Relaxed surfaces of YOsB2 (Pnma)

Miller indices refer to the conventional cell with roughly a = 5.9 Å, b = 5.3 Å, c = 6.4 Å. A slab's termination, or an adsorbate's site, needn't be the most stable one. Unless it was free, the lattice is the bulk crystal's, which may come from another functional.

A (101) slab (24 B, 12 Os and 12 Y atoms), relaxed in r2SCAN:
48
Lattice="5.3064 0 0 0 8.6765 0 0 0 27.0385" pbc="T T F"
Y 1.327 1.603 7.725
Y 3.98 5.78 7.679
Os 3.98 0.065 7.933
B 0.484 3.972 8.575
B 2.169 3.972 8.575
B 0.424 7.842 8.616
B 2.23 7.842 8.616
Os 3.98 2.816 9.131
Os 1.327 5.906 9.188
B 3.015 0.814 9.632
B 4.945 0.814 9.632
B 3.104 4.705 9.947
B 4.856 4.705 9.947
Y 3.98 7.075 10.603
Y 1.327 2.774 10.73
Os 1.327 8.56 10.719
Os 3.98 4.145 11.951
Y 3.98 1.2 12.061
Y 1.327 5.619 12.087
B 0.447 7.983 12.755
B 2.206 7.983 12.755
B 0.439 3.277 13.114
B 2.214 3.277 13.114
Os 1.327 1.222 13.519
Os 3.98 6.773 13.519
B 3.092 4.719 13.925
B 4.868 4.719 13.925
B 3.101 0.013 14.284
B 4.859 0.013 14.284
Y 3.98 2.377 14.952
Y 1.327 6.795 14.978
Os 1.327 3.851 15.088
Y 3.98 5.222 16.308
Os 3.98 8.113 16.319
Y 1.327 0.921 16.435
B 0.451 3.291 17.092
B 2.203 3.291 17.092
B 0.362 7.181 17.407
B 2.291 7.181 17.407
Os 3.98 2.09 17.85
Os 1.327 5.18 17.907
B 3.077 0.154 18.422
B 4.883 0.154 18.422
B 3.137 4.024 18.464
B 4.823 4.024 18.464
Os 1.327 7.931 19.106
Y 3.98 6.393 19.314
Y 1.327 2.215 19.359

A (210) slab (32 B, 16 Os and 16 Y atoms), relaxed in r2SCAN:
64
Lattice="6.3713 0 0 0 12.1375 0 0 0 24.856" pbc="T T F"
Y 4.079 3.868 7.822
Y 5.478 9.937 7.822
B 6.344 5.161 7.869
B 3.213 11.229 7.869
B 5.919 2.09 8.059
B 3.638 8.158 8.059
Os 4.333 0.775 8.445
Os 5.224 6.844 8.445
Os 0.926 3.514 8.792
Os 2.26 9.583 8.792
Y 1.124 0.336 8.966
Y 2.062 6.404 8.966
B 2.932 2.193 9.373
B 0.254 8.261 9.373
B 6 5.083 9.576
B 3.557 11.152 9.576
B 2.884 3.747 10.139
B 0.302 9.816 10.139
B 3.458 0.665 10.398
B 6.099 6.734 10.398
Y 5.313 2.603 10.615
Y 4.244 8.671 10.615
Os 4.284 5.415 10.844
Os 5.273 11.484 10.844
Os 2.03 2.051 11.39
Os 1.155 8.12 11.39
Y 1.068 4.951 11.737
Y 2.118 11.02 11.737
B 0.26 0.792 11.948
B 2.926 6.861 11.948
B 3.409 3.754 12.016
B 6.148 9.822 12.016
B 0.223 2.315 12.84
B 2.962 8.384 12.84
B 3.446 5.277 12.908
B 6.111 11.346 12.908
Y 4.254 1.117 13.119
Y 5.303 7.186 13.119
Os 5.216 4.018 13.466
Os 4.341 10.086 13.466
Os 1.099 0.653 14.012
Os 2.087 6.722 14.012
Y 2.127 3.466 14.241
Y 1.059 9.535 14.241
B 0.273 5.404 14.459
B 2.913 11.472 14.459
B 6.07 2.322 14.717
B 3.487 8.391 14.717
B 2.814 0.985 15.281
B 0.371 7.054 15.281
B 6.118 3.876 15.483
B 3.439 9.945 15.483
Y 4.31 5.733 15.89
Y 5.247 11.802 15.89
Os 4.112 2.554 16.064
Os 5.445 8.623 16.064
Os 1.148 5.293 16.411
Os 2.038 11.362 16.411
B 2.734 3.979 16.797
B 0.452 10.048 16.797
B 3.158 0.908 16.987
Y 0.894 2.2 17.034
B 0.028 6.977 16.987
Y 2.292 8.269 17.034

A (011) slab (24 B, 12 Os and 12 Y atoms), relaxed in r2SCAN:
48
Lattice="5.8896 0 0 0 8.2917 0 0 0 26.8384" pbc="T T F"
Y 3.021 1.706 7.763
Y 5.813 5.852 7.763
B 5.175 3.359 8.062
B 3.659 7.505 8.062
B 5.244 1.989 9.003
B 3.59 6.134 9.003
Os 1.06 3.36 9.203
Os 1.885 7.506 9.203
B 0.898 1.157 9.461
B 2.046 5.303 9.461
Os 3.895 4.132 9.555
Os 4.94 8.278 9.555
B 0.835 0.056 10.929
B 2.11 4.202 10.929
Y 2.894 1.627 11.077
Y 0.051 5.773 11.077
Y 5.827 2.476 11.732
Y 3.007 6.622 11.732
B 3.725 4.029 11.838
B 5.109 8.175 11.838
Os 1.067 0.075 13.141
Os 1.878 4.221 13.141
B 3.742 2.92 13.222
B 5.093 7.065 13.222
B 2.148 1.976 13.617
B 0.797 6.122 13.617
Os 4.012 0.675 13.697
Os 4.823 4.821 13.697
B 2.165 0.867 15
B 0.78 5.013 15
Y 0.062 2.42 15.107
Y 2.882 6.565 15.107
Y 2.995 3.268 15.762
Y 5.839 7.414 15.762
B 3.78 0.694 15.909
B 5.054 4.84 15.909
Os 1.995 0.764 17.283
Os 0.95 4.91 17.283
B 4.991 3.738 17.377
B 3.843 7.884 17.377
Os 4.83 1.536 17.635
Os 4.005 5.682 17.635
B 0.645 2.907 17.835
B 2.299 7.053 17.835
B 0.714 1.537 18.776
B 2.23 5.683 18.776
Y 2.869 3.189 19.075
Y 0.076 7.335 19.075

A (100) slab (16 B, 8 Os and 8 Y atoms), relaxed in r2SCAN:
32
Lattice="5.3064 0 0 0 6.3713 0 0 0 26.9626" pbc="T T F"
Y 1.327 0.66 7.681
B 2.765 2.749 8.56
B 5.195 2.749 8.56
Os 1.327 4.168 8.791
Os 3.98 1.267 9.36
B 0.479 6.133 9.831
B 2.174 6.133 9.831
Y 3.98 4.324 10.275
Y 1.327 2.107 10.68
B 3.117 0.24 11.284
B 4.843 0.24 11.284
Os 1.327 5.166 11.661
Os 3.98 2.028 12.415
B 0.416 3.435 12.709
B 2.237 3.435 12.709
Y 3.98 5.352 13.364
Y 1.327 1.019 13.599
B 3.069 2.936 14.254
B 4.891 2.936 14.254
Os 1.327 4.344 14.547
Os 3.98 1.205 15.302
B 0.464 6.131 15.679
B 2.189 6.131 15.679
Y 3.98 4.265 16.283
Y 1.327 2.048 16.688
B 3.132 0.239 17.132
B 4.828 0.239 17.132
Os 1.327 5.104 17.602
Os 3.98 2.204 18.172
B 0.112 3.622 18.403
B 2.541 3.622 18.403
Y 3.98 5.711 19.281
